Relaxed structures from a DFT study of TaH3Cp2 adsorbed on Si-terminated TaSi2(10-12)

They can include metastable forms and reference structures, such as a clean host or a free molecule. Learned potentials proposed many of the starting structures, and made any amorphous part.

A slab (C10H13Si80Ta37), relaxed in rev-vdW-DF2 with the first 60 atoms held:
140
Lattice="14.3049 0 0 -1.4219 14.2341 0 0 0 27.5" pbc="T T F"
Si 10.787 1.638 6
Si 6.519 2.264 6.038
Si -0.297 5.197 6
Si 9.74 5.822 6.038
Si 2.923 8.755 6
Si 12.961 9.381 6.038
Si 6.144 12.314 6
Si 1.877 12.939 6.038
Si 13.721 0.529 6.488
Si 2.636 4.087 6.488
Si 5.857 7.646 6.488
Si 9.078 11.204 6.488
Ta 8.317 0.564 6.88
Si 4.068 1.101 6.86
Ta 11.538 4.123 6.88
Si 7.289 4.66 6.86
Ta 0.454 7.681 6.88
Si 10.509 8.218 6.86
Ta 3.675 11.24 6.88
Si -0.575 11.777 6.86
Ta 0.257 3.004 7.31
Ta 3.478 6.563 7.31
Ta 6.698 10.121 7.31
Ta 9.919 13.68 7.31
Ta 1.67 0.107 7.74
Ta 4.891 3.665 7.74
Ta 8.112 7.224 7.74
Ta 11.332 10.782 7.74
Si 9.069 3.049 7.759
Si 12.289 6.607 7.759
Si 1.205 10.166 7.759
Si 4.426 13.724 7.759
Si 12.182 1.921 8.132
Si 1.098 5.48 8.132
Si 4.319 9.038 8.132
Si 7.539 12.597 8.132
Si 6.761 2.045 8.581
Si 2.493 2.671 8.62
Si 9.981 5.604 8.581
Si 5.714 6.229 8.62
Si 13.202 9.162 8.581
Si 8.935 9.788 8.62
Si 2.118 12.721 8.581
Si 12.156 13.346 8.62
Si 9.695 0.936 9.069
Si 12.915 4.494 9.069
Si 1.831 8.053 9.069
Si 5.052 11.611 9.069
Si 0.042 1.508 9.442
Si 3.263 5.067 9.442
Si 6.483 8.625 9.442
Si 9.704 12.184 9.442
Ta 4.291 0.971 9.461
Ta 7.512 4.53 9.461
Ta 10.733 8.088 9.461
Ta -0.351 11.647 9.461
Ta 10.536 3.411 9.891
Ta -0.548 6.97 9.891
Ta 2.672 10.528 9.891
Ta 5.893 14.087 9.891
Ta 11.949 0.515 10.304
Si 5.047 3.443 10.311
Ta 0.867 4.072 10.298
Si 8.264 6.997 10.31
Ta 4.087 7.63 10.305
Si 11.503 10.562 10.324
Ta 7.306 11.195 10.298
Si 0.399 14.121 10.312
Si 8.176 2.332 10.695
Si 11.395 5.884 10.693
Si 0.309 9.435 10.73
Si 3.537 13.012 10.683
Si 12.776 3.079 11.173
Si 1.695 6.643 11.177
Si 9.127 9.562 11.201
Si 4.922 10.191 11.158
Si 12.372 13.125 11.227
Si 8.133 13.767 11.176
Si 2.705 2.455 11.252
Si 5.922 6.016 11.256
Si 5.642 1.361 11.713
Si 8.864 4.92 11.713
Si 12.096 8.481 11.717
Si 0.98 12.051 11.735
Ta 0.284 1.411 12.018
Ta 3.51 4.964 12.022
Ta 6.73 8.526 12.022
Ta 9.933 12.086 12.018
Si 10.403 1.917 12.2
Si 13.644 5.465 12.197
Si 2.539 9.027 12.18
Si 5.774 12.605 12.207
Ta 3.314 0.229 12.395
Ta 6.54 3.79 12.385
Ta 9.758 7.349 12.385
Ta 12.95 10.916 12.476
Ta 7.907 0.919 12.835
Ta 11.125 4.453 12.829
Ta 3.293 11.607 12.794
Si 12.229 0.238 12.948
Si 1.139 3.8 12.938
Ta 0.049 8.008 12.908
Si 7.581 10.939 12.94
Si 4.361 7.393 12.952
Si 4.147 2.667 13.243
Si 7.362 6.225 13.243
Si 10.491 9.804 13.189
Si -0.551 13.393 13.24
Si 12.724 2.604 13.574
Si 8.865 3.305 13.613
Si 1.694 6.163 13.566
Si 12.053 6.791 13.551
Si 4.951 9.807 13.558
Si 1.108 10.459 13.609
Si 8.084 13.307 13.578
Si 4.229 13.985 13.609
H 12.775 10.239 14.247
H -0.419 8.307 14.773
H 0.33 11.529 15.275
H 2.718 9.117 15.51
H 11.277 9.174 15.574
H 11.938 11.816 15.619
Ta -0.283 9.923 15.699
C 1.948 9.277 16.261
C 11.711 9.713 16.42
C 12.067 11.114 16.444
H 1.007 7.253 16.455
C 1.057 8.289 16.777
H 2.199 11.442 16.784
C 1.684 10.5 16.948
C 0.282 8.89 17.809
C 11.532 9.308 17.774
C 12.115 11.5 17.814
C 0.663 10.252 17.91
H 11.268 8.298 18.089
H 12.38 12.496 18.166
H -0.471 8.393 18.409
C 11.764 10.403 18.618
H 0.246 10.98 18.595
H 11.741 10.393 19.707

A slab (C10H13Si80Ta37), relaxed in rev-vdW-DF2 with the first 60 atoms held:
140
Lattice="14.3049 0 0 -1.4219 14.2341 0 0 0 27.5" pbc="T T F"
Si 10.787 1.638 6
Si 6.519 2.264 6.038
Si -0.297 5.197 6
Si 9.74 5.822 6.038
Si 2.923 8.755 6
Si 12.961 9.381 6.038
Si 6.144 12.314 6
Si 1.877 12.939 6.038
Si 13.721 0.529 6.488
Si 2.636 4.087 6.488
Si 5.857 7.646 6.488
Si 9.078 11.204 6.488
Ta 8.317 0.564 6.88
Si 4.068 1.101 6.86
Ta 11.538 4.123 6.88
Si 7.289 4.66 6.86
Ta 0.454 7.681 6.88
Si 10.509 8.218 6.86
Ta 3.675 11.24 6.88
Si -0.575 11.777 6.86
Ta 0.257 3.004 7.31
Ta 3.478 6.563 7.31
Ta 6.698 10.121 7.31
Ta 9.919 13.68 7.31
Ta 1.67 0.107 7.74
Ta 4.891 3.665 7.74
Ta 8.112 7.224 7.74
Ta 11.332 10.782 7.74
Si 9.069 3.049 7.759
Si 12.289 6.607 7.759
Si 1.205 10.166 7.759
Si 4.426 13.724 7.759
Si 12.182 1.921 8.132
Si 1.098 5.48 8.132
Si 4.319 9.038 8.132
Si 7.539 12.597 8.132
Si 6.761 2.045 8.581
Si 2.493 2.671 8.62
Si 9.981 5.604 8.581
Si 5.714 6.229 8.62
Si 13.202 9.162 8.581
Si 8.935 9.788 8.62
Si 2.118 12.721 8.581
Si 12.156 13.346 8.62
Si 9.695 0.936 9.069
Si 12.915 4.494 9.069
Si 1.831 8.053 9.069
Si 5.052 11.611 9.069
Si 0.042 1.508 9.442
Si 3.263 5.067 9.442
Si 6.483 8.625 9.442
Si 9.704 12.184 9.442
Ta 4.291 0.971 9.461
Ta 7.512 4.53 9.461
Ta 10.733 8.088 9.461
Ta -0.351 11.647 9.461
Ta 10.536 3.411 9.891
Ta -0.548 6.97 9.891
Ta 2.672 10.528 9.891
Ta 5.893 14.087 9.891
Ta 11.955 0.51 10.294
Si 5.038 3.44 10.304
Ta 0.866 4.08 10.3
Si 8.266 7.008 10.301
Ta 4.084 7.635 10.3
Si 11.489 10.569 10.309
Ta 7.306 11.194 10.3
Si 0.408 14.115 10.308
Si 8.182 2.325 10.7
Si 11.403 5.888 10.717
Si 0.314 9.448 10.693
Si 3.535 13.002 10.695
Si 12.78 3.065 11.137
Si 5.915 6.02 11.226
Si 1.696 6.643 11.169
Si 9.14 9.583 11.249
Si 4.912 10.201 11.173
Si 8.14 13.753 11.171
Si 2.702 2.456 11.25
Si 12.367 13.131 11.257
Si 5.641 1.362 11.713
Si 8.879 4.944 11.727
Si 12.094 8.491 11.698
Si 1.007 12.035 11.706
Ta 0.294 1.4 12.019
Ta 3.505 4.968 12.027
Ta 6.725 8.53 12.02
Ta 9.951 12.084 12.021
Si 10.428 1.902 12.223
Si 13.628 5.484 12.211
Si 2.541 9.043 12.207
Si 5.757 12.588 12.206
Ta 3.32 0.23 12.383
Ta 6.524 3.802 12.365
Ta 9.764 7.362 12.363
Ta 12.984 10.907 12.384
Ta 7.901 0.88 12.82
Ta 0.046 8.036 12.832
Ta 3.264 11.588 12.836
Si 12.226 0.269 12.929
Si 1.148 3.839 12.934
Ta 11.148 4.471 12.901
Si 4.359 7.381 12.94
Si 7.585 10.915 12.946
Si 4.141 2.665 13.24
Si 7.319 6.243 13.207
Si 10.577 9.782 13.238
Si -0.478 13.334 13.236
Si 12.927 2.741 13.511
Si 8.788 3.232 13.535
Si 1.68 6.223 13.574
Si 12.099 6.908 13.601
Si 4.882 9.754 13.576
Si 1.002 10.436 13.616
Si 8.077 13.268 13.569
Si 4.223 13.981 13.617
H 10.869 4.617 14.862
H 10.865 1.489 15.069
H 8.832 3.717 15.247
H 9.614 6.923 15.312
H 7.403 5.546 15.998
C 10.701 1.838 16.087
C 9.455 6.403 16.256
H 8.512 1.447 16.353
H 11.75 4.684 16.415
Ta 10.103 4.115 16.526
C 8.287 5.677 16.622
H 12.739 2.491 16.741
C 9.448 1.813 16.773
C 11.684 2.362 16.967
C 10.379 6.354 17.337
H 11.347 6.845 17.366
C 8.496 5.151 17.924
C 9.661 2.326 18.076
C 11.035 2.693 18.192
C 9.793 5.565 18.367
H 7.781 4.56 18.489
H 8.906 2.432 18.85
H 11.518 3.111 19.071
H 10.239 5.344 19.332

A slab (C10H13Si80Ta37), relaxed in rev-vdW-DF2 with the first 60 atoms held:
140
Lattice="14.3049 0 0 -1.4219 14.2341 0 0 0 27.5" pbc="T T F"
Si 10.787 1.638 6
Si 6.519 2.264 6.038
Si -0.297 5.197 6
Si 9.74 5.822 6.038
Si 2.923 8.755 6
Si 12.961 9.381 6.038
Si 6.144 12.314 6
Si 1.877 12.939 6.038
Si 13.721 0.529 6.488
Si 2.636 4.087 6.488
Si 5.857 7.646 6.488
Si 9.078 11.204 6.488
Ta 8.317 0.564 6.88
Si 4.068 1.101 6.86
Ta 11.538 4.123 6.88
Si 7.289 4.66 6.86
Ta 0.454 7.681 6.88
Si 10.509 8.218 6.86
Ta 3.675 11.24 6.88
Si -0.575 11.777 6.86
Ta 0.257 3.004 7.31
Ta 3.478 6.563 7.31
Ta 6.698 10.121 7.31
Ta 9.919 13.68 7.31
Ta 1.67 0.107 7.74
Ta 4.891 3.665 7.74
Ta 8.112 7.224 7.74
Ta 11.332 10.782 7.74
Si 9.069 3.049 7.759
Si 12.289 6.607 7.759
Si 1.205 10.166 7.759
Si 4.426 13.724 7.759
Si 12.182 1.921 8.132
Si 1.098 5.48 8.132
Si 4.319 9.038 8.132
Si 7.539 12.597 8.132
Si 6.761 2.045 8.581
Si 2.493 2.671 8.62
Si 9.981 5.604 8.581
Si 5.714 6.229 8.62
Si 13.202 9.162 8.581
Si 8.935 9.788 8.62
Si 2.118 12.721 8.581
Si 12.156 13.346 8.62
Si 9.695 0.936 9.069
Si 12.915 4.494 9.069
Si 1.831 8.053 9.069
Si 5.052 11.611 9.069
Si 0.042 1.508 9.442
Si 3.263 5.067 9.442
Si 6.483 8.625 9.442
Si 9.704 12.184 9.442
Ta 4.291 0.971 9.461
Ta 7.512 4.53 9.461
Ta 10.733 8.088 9.461
Ta -0.351 11.647 9.461
Ta 10.536 3.411 9.891
Ta -0.548 6.97 9.891
Ta 2.672 10.528 9.891
Ta 5.893 14.087 9.891
Ta 11.95 0.513 10.298
Si 5.041 3.437 10.307
Ta 0.866 4.071 10.306
Si 8.297 7.015 10.336
Ta 4.086 7.637 10.299
Si 11.482 10.57 10.309
Ta 7.309 11.19 10.307
Si 0.403 14.121 10.31
Si 8.178 2.326 10.689
Si 11.39 5.873 10.745
Si 0.319 9.453 10.679
Si 3.532 13.008 10.694
Si 12.777 3.087 11.194
Si 5.907 6.001 11.183
Si 1.705 6.635 11.158
Si 9.145 9.559 11.249
Si 4.912 10.21 11.178
Si 12.372 13.132 11.242
Si 8.13 13.758 11.177
Si 2.702 2.457 11.255
Si 5.643 1.36 11.711
Si 8.874 4.922 11.688
Si 12.067 8.49 11.708
Si 1.003 12.038 11.711
Ta 0.288 1.405 12.021
Ta 3.511 4.968 12.023
Ta 6.714 8.532 12.019
Ta 9.947 12.098 12.012
Si 10.445 1.896 12.191
Si 13.644 5.46 12.185
Si 2.555 9.047 12.201
Si 5.757 12.591 12.196
Ta 3.319 0.232 12.384
Ta 6.537 3.791 12.37
Ta 12.985 10.907 12.387
Ta 9.727 7.35 12.582
Ta 7.903 0.887 12.824
Ta 0.077 8.051 12.788
Ta 3.265 11.593 12.832
Si 12.249 0.229 12.943
Si 4.371 7.375 12.942
Si 1.15 3.826 12.959
Ta 11.117 4.473 12.954
Si 7.568 10.916 12.958
Si 4.149 2.668 13.239
Si 7.214 6.249 13.188
Si 10.591 9.89 13.212
Si -0.5 13.345 13.24
Si 8.846 3.196 13.515
Si 12.209 6.91 13.54
Si 12.76 2.589 13.59
Si 1.715 6.236 13.56
Si 4.844 9.736 13.581
Si 1.01 10.427 13.609
Si 8.064 13.261 13.577
Si 4.221 13.978 13.609
H 9.793 5.748 13.94
H 9.66 7.653 14.612
H 11.322 4.791 14.947
H 7.915 4.834 15.37
H 12.144 8.783 15.507
Ta 10.595 6.38 15.56
H 13.465 6.439 15.865
C 8.544 5.276 16.138
H 7.746 7.364 16.256
C 12.066 8.14 16.386
C 8.449 6.614 16.61
C 12.77 6.889 16.575
H 9.902 3.589 16.706
C 9.587 4.62 16.848
C 9.403 6.769 17.655
C 11.78 8.652 17.684
C 10.101 5.54 17.802
H 11.243 9.581 17.878
C 12.885 6.695 17.983
H 9.558 7.662 18.247
H 10.878 5.334 18.527
H 13.36 5.832 18.451
C 12.301 7.779 18.653
H 12.216 7.896 19.732

A slab (C10H13Si80Ta37), relaxed in rev-vdW-DF2 with the first 60 atoms held:
140
Lattice="14.3049 0 0 -1.4219 14.2341 0 0 0 27.5" pbc="T T F"
Si 10.787 1.638 6
Si 6.519 2.264 6.038
Si -0.297 5.197 6
Si 9.74 5.822 6.038
Si 2.923 8.755 6
Si 12.961 9.381 6.038
Si 6.144 12.314 6
Si 1.877 12.939 6.038
Si 13.721 0.529 6.488
Si 2.636 4.087 6.488
Si 5.857 7.646 6.488
Si 9.078 11.204 6.488
Ta 8.317 0.564 6.88
Si 4.068 1.101 6.86
Ta 11.538 4.123 6.88
Si 7.289 4.66 6.86
Ta 0.454 7.681 6.88
Si 10.509 8.218 6.86
Ta 3.675 11.24 6.88
Si -0.575 11.777 6.86
Ta 0.257 3.004 7.31
Ta 3.478 6.563 7.31
Ta 6.698 10.121 7.31
Ta 9.919 13.68 7.31
Ta 1.67 0.107 7.74
Ta 4.891 3.665 7.74
Ta 8.112 7.224 7.74
Ta 11.332 10.782 7.74
Si 9.069 3.049 7.759
Si 12.289 6.607 7.759
Si 1.205 10.166 7.759
Si 4.426 13.724 7.759
Si 12.182 1.921 8.132
Si 1.098 5.48 8.132
Si 4.319 9.038 8.132
Si 7.539 12.597 8.132
Si 6.761 2.045 8.581
Si 2.493 2.671 8.62
Si 9.981 5.604 8.581
Si 5.714 6.229 8.62
Si 13.202 9.162 8.581
Si 8.935 9.788 8.62
Si 2.118 12.721 8.581
Si 12.156 13.346 8.62
Si 9.695 0.936 9.069
Si 12.915 4.494 9.069
Si 1.831 8.053 9.069
Si 5.052 11.611 9.069
Si 0.042 1.508 9.442
Si 3.263 5.067 9.442
Si 6.483 8.625 9.442
Si 9.704 12.184 9.442
Ta 4.291 0.971 9.461
Ta 7.512 4.53 9.461
Ta 10.733 8.088 9.461
Ta -0.351 11.647 9.461
Ta 10.536 3.411 9.891
Ta -0.548 6.97 9.891
Ta 2.672 10.528 9.891
Ta 5.893 14.087 9.891
Ta 11.95 0.519 10.302
Si 5.047 3.456 10.31
Ta 0.865 4.078 10.3
Si 8.267 7.003 10.312
Ta 4.088 7.636 10.305
Si 11.486 10.559 10.309
Ta 7.307 11.194 10.301
Si 0.407 14.12 10.309
Si 8.183 2.324 10.692
Si 11.4 5.887 10.695
Si 0.316 9.444 10.693
Si 3.545 12.993 10.728
Si 12.776 3.088 11.174
Si 5.93 6.018 11.243
Si 1.695 6.644 11.176
Si 4.911 10.223 11.191
Si 12.357 13.131 11.234
Si 8.133 13.76 11.166
Si 2.697 2.462 11.254
Si 9.145 9.575 11.253
Si 5.665 1.389 11.668
Si 8.869 4.923 11.711
Si 12.09 8.482 11.712
Si 1.034 12.035 11.721
Ta 0.282 1.415 12.021
Ta 3.505 4.968 12.022
Ta 6.729 8.525 12.017
Ta 9.95 12.092 12.025
Si 10.408 1.93 12.213
Si 13.626 5.483 12.206
Si 2.55 9.037 12.205
Si 5.759 12.609 12.253
Ta 3.336 0.249 12.374
Ta 6.544 3.8 12.384
Ta 9.766 7.351 12.384
Ta 12.991 10.91 12.371
Ta 7.911 0.932 12.84
Ta 11.131 4.479 12.839
Ta 0.048 8.028 12.836
Si 12.221 0.273 12.94
Si 1.139 3.813 12.942
Si 7.589 10.953 12.926
Ta 3.289 11.607 12.947
Si 4.371 7.325 12.95
Si 4.16 2.659 13.232
Si 7.364 6.232 13.239
Si 10.59 9.787 13.238
Si -0.5 13.36 13.192
Si 12.751 2.647 13.577
Si 8.868 3.317 13.617
Si 1.654 6.185 13.574
Si 12.088 6.87 13.613
Si 4.861 9.648 13.554
Si 0.976 10.392 13.586
Si 8.162 13.372 13.565
Si 4.204 14.069 13.638
H 3.398 11.853 14.936
H 6.253 11.58 15.264
H 0.932 12.853 15.349
H 4.113 13.842 15.437
H 3.562 0.922 16.026
C 5.946 11.87 16.267
C 1.393 13.067 16.311
H 6.367 14.068 16.269
H 3.199 10.876 16.503
C 3.46 0.049 16.669
Ta 3.693 12.545 16.673
C 6.001 13.191 16.801
H 5.298 9.927 17.17
C 5.428 11.001 17.266
C 1.449 12.175 17.42
H 1.009 11.183 17.458
C 2.531 14.134 17.994
C 5.489 13.145 18.123
C 5.119 11.793 18.409
C 2.166 12.831 18.46
H 4.487 0.657 18.561
H 5.401 13.99 18.8
H 4.718 11.423 19.349
H 2.374 12.424 19.445
